Relaxed point defects in ZnIn4P4S (R3m)

Each is one defect in a periodic cell, named by the atoms that it adds and removes. Nearby atoms may have rearranged, and its site needn't be the most stable one. Unless it was free, the lattice is the bulk crystal's, which may come from another functional.

One interstitial Ca atom (CaIn28P28S7Zn7, charge +2), relaxed in r2SCAN:
71
Lattice="-8.2565 -7.1504 0 2.0641 -10.7255 0 0 -2.3835 16.7346" pbc="T T T"
Zn -6.197 -10.715 0.049
Zn -1.939 -10.746 0.021
Zn 2.034 -10.568 0.021
Zn -0.109 -7.228 0.022
Zn -3.627 -7.825 0.147
Zn -1.727 -2.761 0.149
Zn -4.972 -14.391 0.154
Ca -4.119 -4.746 0.31
P -6.213 -17.851 2.327
P -4.136 -14.286 2.307
P -6.198 -10.703 2.335
P -2.064 -10.691 2.326
P -4.123 -7.124 2.296
P 0.008 -7.143 2.325
P -2.069 -3.548 2.3
In -4.124 -11.879 3.185
In -0.014 -11.87 3.246
In -6.211 -8.325 3.173
In -2.028 -8.329 3.241
In 0.016 -4.771 3.182
In -6.208 -15.501 3.254
In -4.126 -4.75 3.375
P -4.14 -11.901 5.741
P -6.19 -8.319 5.725
P -0.006 -4.755 5.738
P -6.19 -15.469 5.788
P 0 -11.903 5.778
P -2.076 -8.327 5.77
P -4.128 -4.752 5.846
In -4.15 -16.7 6.642
In -6.193 -13.085 6.629
In -2.076 -13.061 6.627
In -4.139 -9.524 6.607
In -0.002 -9.518 6.611
In -2.026 -5.967 6.641
In 0.019 -2.379 6.589
P 0.022 -2.371 9.145
P -4.126 -16.683 9.191
P -6.193 -13.092 9.195
P -2.072 -13.111 9.172
P -4.127 -9.518 9.166
P -0.01 -9.51 9.164
P -2.063 -5.949 9.19
In -6.206 -17.871 9.983
In -4.129 -14.308 10.027
In -6.175 -10.71 10.03
In -2.06 -10.732 9.982
In -4.119 -7.15 10.036
In 0.002 -7.14 10.037
In -2.039 -3.556 9.973
P -6.233 -17.844 12.548
P 0.04 -14.253 12.539
P -2.062 -10.753 12.545
P -4.121 -14.316 12.611
P -6.169 -10.682 12.61
P -4.122 -7.134 12.628
P -0.028 -7.127 12.619
In -6.209 -15.487 13.385
In -1.987 -15.455 13.368
In -4.113 -11.927 13.379
In 0.003 -11.906 13.418
In -2.07 -8.404 13.38
In -6.236 -8.28 13.378
In 0.016 -4.732 13.38
S -6.489 -15.389 15.924
S -1.726 -15.345 15.897
S -4.073 -12.213 15.921
S -0.005 -11.9 15.949
S -2.132 -8.679 15.905
S -6.45 -8.102 15.906
S 0.235 -4.535 15.92

One interstitial Ca atom (CaIn28P28S7Zn7), loosely relaxed in r2SCAN:
71
Lattice="-8.2565 -7.1504 0 2.0641 -10.7255 0 0 -2.3835 16.7346" pbc="T T T"
Zn -6.081 -10.74 0.008
Zn -0.118 -7.166 0.004
Zn -1.758 -10.591 0.061
Ca -3.965 -4.465 0.157
Zn -1.365 -2.701 0.37
P -4.113 -14.254 2.025
P -6.168 -17.88 2.297
P -6.165 -10.712 2.318
P -4.109 -7.135 2.263
P 0.01 -7.129 2.317
P -2.026 -10.654 2.356
P -2.015 -3.569 2.389
In -6.147 -15.473 3.084
In -4.084 -11.918 3.115
In 0.013 -11.86 3.249
In -6.165 -8.335 3.185
In -2.04 -8.294 3.238
In 0.07 -4.783 3.225
In -4.206 -4.768 3.259
P -6.168 -15.481 5.672
P -4.121 -11.92 5.703
P -6.201 -8.354 5.748
P 0.017 -11.901 5.785
P -2.068 -8.321 5.783
P -4.15 -4.756 5.762
P 0.008 -4.765 5.775
In -4.155 -16.711 6.617
In -6.17 -13.126 6.606
In -2.061 -13.086 6.616
In -4.129 -9.543 6.613
In 0.029 -9.506 6.604
In -2.057 -5.948 6.634
In 0.002 -2.395 6.66
P -4.166 -16.713 9.169
P -6.212 -13.14 9.158
P -2.086 -13.138 9.158
P -4.152 -9.526 9.18
P -0.017 -9.543 9.169
P -2.108 -5.937 9.178
P -0.047 -2.407 9.22
In -4.138 -14.338 10.026
In -6.208 -10.759 10.003
In -2.091 -10.76 10.001
In -0.053 -7.16 10.016
In -6.216 -17.902 10.075
In -4.151 -7.138 10.078
In -2.108 -3.59 10.177
P -6.253 -17.933 12.642
P -4.225 -14.383 12.588
P -6.281 -10.844 12.552
P -2.118 -10.811 12.56
P -0.165 -7.164 12.579
P -0.324 -14.458 12.717
P -4.218 -7.16 12.66
In -6.357 -15.491 13.356
In -0.052 -12.063 13.416
In -4.185 -12.01 13.386
In -6.222 -8.485 13.376
In -2.175 -8.454 13.394
In -0.189 -4.754 13.372
In -2.838 -15.862 14.146
S -6.546 -15.341 15.903
S -3.99 -12.189 15.932
S -2.188 -8.718 15.896
S -6.024 -8.595 15.913
S 0.435 -4.561 15.871
S -1.141 -15.078 15.977
S 0.177 -11.799 15.957
Zn -4.47 -16.326 16.305
Zn -4.123 -9.972 16.668
Zn -8.102 -9.408 16.716

One interstitial Ca atom (CaIn28P28S7Zn7, charge +1, atomic moments summing to 0.5 μB), loosely relaxed in r2SCAN:
71
Lattice="-8.2565 -7.1504 0 2.0641 -10.7255 0 0 -2.3835 16.7346" pbc="T T T"
Zn -6.135 -17.79 0.02
Zn -6.226 -10.719 0.041
Zn -1.921 -10.634 0.034
Zn -0.198 -7.213 0.034
Zn -1.691 -2.765 0.183
Ca -4.188 -4.61 0.252
P -4.159 -14.288 2.233
P -6.217 -17.876 2.327
P -6.205 -10.7 2.341
P -2.076 -10.684 2.339
P -4.143 -7.123 2.274
P -0.026 -7.141 2.335
P -2.095 -3.558 2.315
In -6.213 -15.495 3.176
In -4.132 -11.909 3.167
In -0.029 -11.877 3.236
In -6.199 -8.318 3.19
In -2.077 -8.316 3.223
In 0.003 -4.767 3.181
In -4.193 -4.77 3.345
P -6.187 -15.492 5.74
P -4.139 -11.918 5.736
P -6.192 -8.335 5.747
P -0.01 -4.764 5.745
P -0.001 -11.915 5.776
P -2.073 -8.339 5.771
P -4.132 -4.769 5.833
In -4.155 -16.707 6.643
In -6.194 -13.119 6.603
In -2.076 -13.083 6.625
In -4.131 -9.54 6.609
In 0.01 -9.53 6.61
In -2.034 -5.979 6.642
In 0.012 -2.39 6.605
P -4.123 -16.708 9.2
P -6.188 -13.136 9.168
P -2.069 -13.129 9.176
P -4.111 -9.541 9.17
P 0.013 -9.55 9.176
P -2.055 -5.97 9.194
P 0.025 -2.385 9.163
In -4.123 -14.332 10.04
In -6.166 -10.756 9.996
In -2.047 -10.753 10.008
In 0.007 -7.177 10.037
In -2.036 -3.576 9.993
In -6.181 -17.896 10.054
In -4.112 -7.17 10.052
P -6.171 -17.898 12.632
P -4.115 -14.357 12.619
P -6.159 -10.763 12.552
P -2.052 -10.785 12.572
P -4.117 -7.17 12.638
P -0.021 -7.186 12.607
P -2.026 -3.566 12.553
In -6.198 -15.516 13.445
In -1.996 -15.496 13.413
In -4.11 -11.973 13.405
In 0.022 -11.939 13.444
In -6.174 -8.402 13.434
In -2.067 -8.429 13.429
In 0.023 -4.789 13.359
S -6.631 -15.335 15.936
S -1.631 -15.233 15.908
S -4.101 -12.2 15.938
S -6.117 -8.676 15.927
S -2.243 -8.706 15.915
S 0.238 -4.591 15.892
S 0.067 -11.875 15.97
Zn -4.663 -16.36 16.616
Zn -4.16 -10.013 16.687
